Relaxed structures from a DFT study of a free-standing (112) film of 6 cation layers cut from tetragonal (P42/nmc) HfO2; indexed on a 3.6 × 3.6 × 5.2 Å cell, bare

They can include metastable forms, forms that only their symmetry keeps from distorting, and reference structures, such as a clean host or a free molecule. Many lattices were held, and may come from another functional. Learned potentials proposed many of the starting structures, and made any amorphous part.

A film (12 Hf and 24 O atoms), relaxed in r2SCAN+rVV10:
36
Lattice="5.0421 0 0 0 7.2123 0 0 0 23.4" pbc="T T F"
O 3.9 2.121 7.007
O 1.053 4.966 7.027
O 1.465 2.207 7.17
Hf 2.701 0.535 7.45
Hf 2.63 3.857 7.483
O 3.532 5.851 7.546
O 0.892 0.14 8.314
Hf 0.165 2.082 8.735
Hf 0.199 5.51 8.766
O 3.963 3.767 9.112
O 3.418 0.944 9.212
O 1.463 3.798 9.211
O 0.871 1.491 10.614
O 3.952 5.905 10.572
O 1.437 5.985 10.657
Hf 2.712 4.198 10.903
Hf 2.678 0.425 11.073
O 3.392 2.372 11.479
O 0.873 3.882 11.925
Hf 0.156 5.829 12.329
Hf 0.191 2.056 12.499
O 3.958 0.269 12.746
O 1.431 0.348 12.829
O 3.392 4.762 12.788
O 3.984 2.454 14.191
O 0.897 5.311 14.191
O 1.442 2.487 14.29
Hf 2.72 0.743 14.636
Hf 2.687 4.172 14.668
O 3.414 6.113 15.089
O 1.014 0.403 15.859
Hf 0.109 2.396 15.919
Hf 0.181 5.719 15.952
O 3.987 4.046 16.233
O 3.576 1.285 16.375
O 1.381 4.132 16.393

A film (12 Hf and 24 O atoms), relaxed in r2SCAN+rVV10 with its symmetry held:
36
Lattice="5.0421 0 0 0 7.2123 0 0 0 23.2" pbc="T T F"
O 1.314 2.02 6.992
O 3.728 5.626 6.992
O 3.738 2.276 7.188
O 1.304 5.883 7.188
Hf 2.46 0.376 7.358
Hf 2.582 3.982 7.358
Hf 0.009 2.162 8.718
Hf 5.033 5.768 8.718
O 3.839 0.264 8.8
O 1.204 3.87 8.8
O 1.295 0.491 9.041
O 3.747 4.097 9.041
O 3.886 2.034 10.543
O 1.156 5.64 10.543
Hf 2.548 0.464 10.81
Hf 2.494 4.07 10.81
O 1.364 2.352 10.874
O 3.678 5.958 10.874
O 1.157 0.305 12.326
O 3.885 3.911 12.326
Hf 5.015 2.193 12.39
Hf 0.027 5.799 12.39
O 3.677 0.623 12.657
O 1.365 4.229 12.657
O 1.226 2.166 14.159
O 3.816 5.772 14.159
O 3.725 2.393 14.4
O 1.318 5.999 14.4
Hf 2.512 0.495 14.482
Hf 2.53 4.101 14.482
Hf 0.061 2.281 15.842
Hf 4.981 5.887 15.842
O 3.825 0.38 16.012
O 1.217 3.987 16.012
O 1.207 0.637 16.208
O 3.835 4.243 16.208
